Relaxed structures from a DFT study of C6H6 adsorbed on Rh(111) precovered with 7.9 CO per nm²

They can include metastable forms and reference structures, such as a clean host or a free molecule. Learned potentials proposed many of the starting structures, and made any amorphous part.

A slab (C14H6O8Rh64), relaxed in rev-vdW-DF2 with the first 32 atoms held:
92
Lattice="10.7803 0 0 -5.3901 9.336 0 0 0 22.5" pbc="T T F"
Rh 0 1.556 6
Rh 2.695 1.556 6
Rh 5.39 1.556 6
Rh 8.085 1.556 6
Rh -1.347 3.89 6
Rh 1.347 3.89 6
Rh 4.043 3.89 6
Rh 6.738 3.89 6
Rh -2.695 6.224 6
Rh 0 6.224 6
Rh 2.695 6.224 6
Rh 5.39 6.224 6
Rh -4.043 8.558 6
Rh -1.348 8.558 6
Rh 1.348 8.558 6
Rh 4.043 8.558 6
Rh 1.347 0.778 8.2
Rh 4.043 0.778 8.2
Rh 6.738 0.778 8.2
Rh 9.433 0.778 8.2
Rh 0 3.112 8.2
Rh 2.695 3.112 8.2
Rh 5.39 3.112 8.2
Rh 8.085 3.112 8.2
Rh -1.347 5.446 8.2
Rh 1.347 5.446 8.2
Rh 4.043 5.446 8.2
Rh 6.738 5.446 8.2
Rh -2.695 7.78 8.2
Rh 0 7.78 8.2
Rh 2.695 7.78 8.2
Rh 5.39 7.78 8.2
Rh 2.699 0.009 10.37
Rh 5.386 0.004 10.372
Rh 8.072 0.013 10.358
Rh -1.349 2.345 10.364
Rh 1.352 2.332 10.35
Rh 4.038 2.328 10.37
Rh 6.72 2.338 10.386
Rh -0.008 4.666 10.363
Rh 2.701 4.665 10.351
Rh 5.404 4.664 10.395
Rh 8.081 4.672 10.403
Rh -4.032 6.994 10.394
Rh -1.358 7.017 10.385
Rh 1.332 7.008 10.358
Rh 4.047 7 10.367
Rh -5.384 9.335 10.351
Rh 0.005 1.585 12.544
Rh 1.328 3.874 12.544
Rh 8.094 1.561 12.552
Rh 4.054 3.917 12.633
Rh 0.002 6.217 12.552
Rh 2.672 6.197 12.623
Rh 5.363 6.245 12.642
Rh -4.058 8.538 12.631
Rh 4.055 8.595 12.623
Rh 5.375 1.583 12.651
Rh -1.335 3.887 12.674
Rh 6.772 3.889 12.717
Rh -2.673 6.202 12.714
Rh -1.376 8.563 12.65
Rh 1.35 8.558 12.713
Rh 2.677 1.568 12.754
C 8.303 0.151 14.041
C 1.217 2.411 14.002
C 1.333 6.768 14.037
C 4.205 2.52 14.102
C 3.793 5.38 14.087
C 5.318 7.993 14.078
C -2.776 9.119 14.099
C 0.024 9.329 14.07
C -1.829 3.358 14.759
C 7.501 3.353 14.787
C -1.114 4.591 14.757
C 6.801 4.588 14.827
C -3.25 5.845 14.826
C -1.831 5.852 14.784
H -1.313 2.458 15.094
H 6.999 2.452 15.145
H -0.076 4.591 15.089
H -1.3 6.737 15.139
O 8.291 0.271 15.217
O 1.117 2.469 15.185
H 5.793 4.593 15.236
H -3.754 6.716 15.236
O 1.223 6.712 15.213
O 0.016 9.334 15.249
O 4.224 2.534 15.281
O 3.828 5.417 15.265
O 5.304 7.949 15.258
O -2.778 9.092 15.278

A slab (C14H6O8Rh64), relaxed in rev-vdW-DF2 with the first 32 atoms held:
92
Lattice="10.7803 0 0 -5.3901 9.336 0 0 0 22.5" pbc="T T F"
Rh 0 1.556 6
Rh 2.695 1.556 6
Rh 5.39 1.556 6
Rh 8.085 1.556 6
Rh -1.347 3.89 6
Rh 1.347 3.89 6
Rh 4.043 3.89 6
Rh 6.738 3.89 6
Rh -2.695 6.224 6
Rh 0 6.224 6
Rh 2.695 6.224 6
Rh 5.39 6.224 6
Rh -4.043 8.558 6
Rh -1.348 8.558 6
Rh 1.348 8.558 6
Rh 4.043 8.558 6
Rh 1.347 0.778 8.2
Rh 4.043 0.778 8.2
Rh 6.738 0.778 8.2
Rh 9.433 0.778 8.2
Rh 0 3.112 8.2
Rh 2.695 3.112 8.2
Rh 5.39 3.112 8.2
Rh 8.085 3.112 8.2
Rh -1.347 5.446 8.2
Rh 1.347 5.446 8.2
Rh 4.043 5.446 8.2
Rh 6.738 5.446 8.2
Rh -2.695 7.78 8.2
Rh 0 7.78 8.2
Rh 2.695 7.78 8.2
Rh 5.39 7.78 8.2
Rh 5.382 4.668 10.348
Rh 2.694 0 10.402
Rh -1.336 2.336 10.361
Rh 1.355 2.344 10.382
Rh 4.027 2.327 10.393
Rh 6.728 2.332 10.367
Rh -2.691 4.679 10.362
Rh 0.003 4.669 10.373
Rh 2.686 4.677 10.367
Rh -4.047 7.008 10.361
Rh -1.335 7.005 10.386
Rh 1.348 6.995 10.372
Rh 4.033 6.999 10.35
Rh -5.385 9.333 10.361
Rh -0.019 9.331 10.396
Rh 2.688 9.33 10.35
Rh -2.719 6.23 12.548
Rh 5.37 6.254 12.542
Rh 4.053 8.538 12.541
Rh -0.014 1.547 12.554
Rh 8.093 1.522 12.624
Rh 5.395 1.582 12.623
Rh 4.044 3.871 12.633
Rh 6.705 3.926 12.618
Rh 1.324 8.583 12.643
Rh 2.656 1.534 12.713
Rh -1.368 3.885 12.717
Rh 1.365 3.89 12.652
Rh 0.004 6.246 12.652
Rh -4.065 8.553 12.671
Rh -1.393 8.558 12.718
Rh 2.704 6.228 12.756
C 9.442 2.122 14.031
C 7.879 4.803 14.031
C 4.15 7.077 14.003
C 7.04 0.661 14.103
C 5.462 3.302 14.075
C 2.771 4.457 14.102
C -0.035 4.664 14.069
C 1.147 7.188 14.107
C 1.815 1.179 14.781
C 3.234 1.177 14.826
C -3.568 8.022 14.757
C -2.117 8.022 14.784
C -4.288 9.252 14.754
C -1.421 9.26 14.825
H 1.281 2.062 15.136
H -4.081 7.12 15.091
H -1.613 7.123 15.143
H -5.326 9.249 15.087
O 9.552 2.05 15.208
H 3.734 2.052 15.234
O -0.019 4.661 15.248
O 7.877 4.93 15.208
O 4.257 7.142 15.185
H -0.413 9.272 15.234
O 6.981 0.716 15.277
O 5.475 3.246 15.254
O 2.774 4.424 15.281
O 1.141 7.193 15.286

A slab (C14H6O8Rh64), relaxed in rev-vdW-DF2 with the first 32 atoms held:
92
Lattice="10.7803 0 0 -5.3901 9.336 0 0 0 22.5" pbc="T T F"
Rh 0 1.556 6
Rh 2.695 1.556 6
Rh 5.39 1.556 6
Rh 8.085 1.556 6
Rh -1.347 3.89 6
Rh 1.347 3.89 6
Rh 4.043 3.89 6
Rh 6.738 3.89 6
Rh -2.695 6.224 6
Rh 0 6.224 6
Rh 2.695 6.224 6
Rh 5.39 6.224 6
Rh -4.043 8.558 6
Rh -1.348 8.558 6
Rh 1.348 8.558 6
Rh 4.043 8.558 6
Rh 1.347 0.778 8.2
Rh 4.043 0.778 8.2
Rh 6.738 0.778 8.2
Rh 9.433 0.778 8.2
Rh 0 3.112 8.2
Rh 2.695 3.112 8.2
Rh 5.39 3.112 8.2
Rh 8.085 3.112 8.2
Rh -1.347 5.446 8.2
Rh 1.347 5.446 8.2
Rh 4.043 5.446 8.2
Rh 6.738 5.446 8.2
Rh -2.695 7.78 8.2
Rh 0 7.78 8.2
Rh 2.695 7.78 8.2
Rh 5.39 7.78 8.2
Rh 5.381 4.667 10.348
Rh 4.033 6.999 10.35
Rh 2.689 9.331 10.35
Rh 2.694 0 10.402
Rh -1.335 2.337 10.36
Rh 1.356 2.344 10.382
Rh 4.026 2.328 10.393
Rh 6.728 2.333 10.368
Rh -2.692 4.679 10.363
Rh 0.003 4.669 10.373
Rh 2.687 4.676 10.369
Rh -1.335 7.004 10.385
Rh 1.347 6.995 10.37
Rh 6.733 7.008 10.361
Rh -5.385 9.333 10.361
Rh -0.02 9.333 10.396
Rh -2.718 6.23 12.548
Rh 5.37 6.253 12.542
Rh 4.053 8.537 12.541
Rh -0.014 1.546 12.554
Rh 8.095 1.522 12.617
Rh 5.403 1.572 12.629
Rh 4.045 3.868 12.64
Rh 6.704 3.925 12.622
Rh 1.325 8.582 12.635
Rh 2.659 1.531 12.713
Rh -1.368 3.884 12.716
Rh 1.365 3.889 12.653
Rh 0.004 6.245 12.652
Rh -4.065 8.553 12.671
Rh -1.393 8.553 12.719
Rh 2.701 6.231 12.754
C 9.44 2.105 14.032
C 7.891 4.798 14.031
C 4.152 7.073 14.003
C 6.978 0.712 14.083
C 5.447 3.367 14.091
C 2.758 4.436 14.106
C -0.035 4.663 14.069
C 1.17 7.188 14.101
C 1.82 1.174 14.782
C 3.239 1.17 14.826
C -3.57 8.016 14.756
C -2.119 8.013 14.783
C -4.286 9.248 14.755
C -1.421 9.249 14.825
H 1.286 2.058 15.138
H -4.085 7.115 15.088
H -1.616 7.113 15.142
H -5.324 9.247 15.088
H 3.743 2.042 15.235
O 9.545 2.038 15.209
O -0.022 4.662 15.248
O 7.886 4.928 15.207
O 4.258 7.135 15.184
H -0.414 9.257 15.236
O 6.928 0.759 15.26
O 5.461 3.304 15.268
O 2.76 4.412 15.285
O 1.155 7.2 15.28

A slab (C14H6O8Rh64), relaxed in rev-vdW-DF2 with the first 32 atoms held:
92
Lattice="10.7803 0 0 -5.3901 9.336 0 0 0 22.5" pbc="T T F"
Rh 0 1.556 6
Rh 2.695 1.556 6
Rh 5.39 1.556 6
Rh 8.085 1.556 6
Rh -1.347 3.89 6
Rh 1.347 3.89 6
Rh 4.043 3.89 6
Rh 6.738 3.89 6
Rh -2.695 6.224 6
Rh 0 6.224 6
Rh 2.695 6.224 6
Rh 5.39 6.224 6
Rh -4.043 8.558 6
Rh -1.348 8.558 6
Rh 1.348 8.558 6
Rh 4.043 8.558 6
Rh 1.347 0.778 8.2
Rh 4.043 0.778 8.2
Rh 6.738 0.778 8.2
Rh 9.433 0.778 8.2
Rh 0 3.112 8.2
Rh 2.695 3.112 8.2
Rh 5.39 3.112 8.2
Rh 8.085 3.112 8.2
Rh -1.347 5.446 8.2
Rh 1.347 5.446 8.2
Rh 4.043 5.446 8.2
Rh 6.738 5.446 8.2
Rh -2.695 7.78 8.2
Rh 0 7.78 8.2
Rh 2.695 7.78 8.2
Rh 5.39 7.78 8.2
Rh 2.699 0.008 10.37
Rh 5.386 0.003 10.372
Rh 8.073 0.011 10.358
Rh -1.349 2.343 10.363
Rh 1.351 2.331 10.35
Rh 4.037 2.326 10.37
Rh 6.72 2.336 10.386
Rh -0.009 4.664 10.363
Rh 2.7 4.663 10.351
Rh 5.403 4.663 10.394
Rh 8.081 4.67 10.402
Rh -4.032 6.992 10.394
Rh -1.359 7.016 10.385
Rh 1.331 7.007 10.359
Rh 4.047 6.999 10.367
Rh -5.384 9.333 10.351
Rh 0.005 1.582 12.544
Rh 1.327 3.872 12.544
Rh 8.094 1.559 12.552
Rh 4.054 3.914 12.633
Rh 0.001 6.215 12.552
Rh 2.671 6.195 12.624
Rh 5.362 6.241 12.64
Rh -4.058 8.535 12.631
Rh 4.056 8.592 12.621
Rh 5.374 1.58 12.651
Rh -1.337 3.883 12.673
Rh 6.771 3.885 12.716
Rh -2.674 6.198 12.715
Rh -1.376 8.559 12.65
Rh 1.351 8.556 12.714
Rh 2.676 1.565 12.754
C 8.291 0.136 14.037
C 1.215 2.408 14.002
C 1.329 6.754 14.039
C 4.198 2.515 14.101
C 3.799 5.382 14.085
C 5.32 8.004 14.08
C -2.776 9.115 14.1
C 0.022 9.325 14.07
C -1.835 3.345 14.758
C 7.494 3.341 14.786
C -1.12 4.578 14.757
C 6.796 4.576 14.827
C -3.255 5.833 14.827
C -1.836 5.839 14.784
H -1.319 2.445 15.091
H 6.991 2.44 15.143
H -0.082 4.577 15.091
H -1.303 6.724 15.14
O 8.285 0.26 15.214
O 1.115 2.467 15.184
H 5.788 4.583 15.236
H -3.759 6.705 15.236
O 1.219 6.701 15.216
O 0.013 9.328 15.249
O 4.218 2.529 15.28
O 3.835 5.42 15.263
O 5.304 7.955 15.259
O -2.778 9.087 15.279
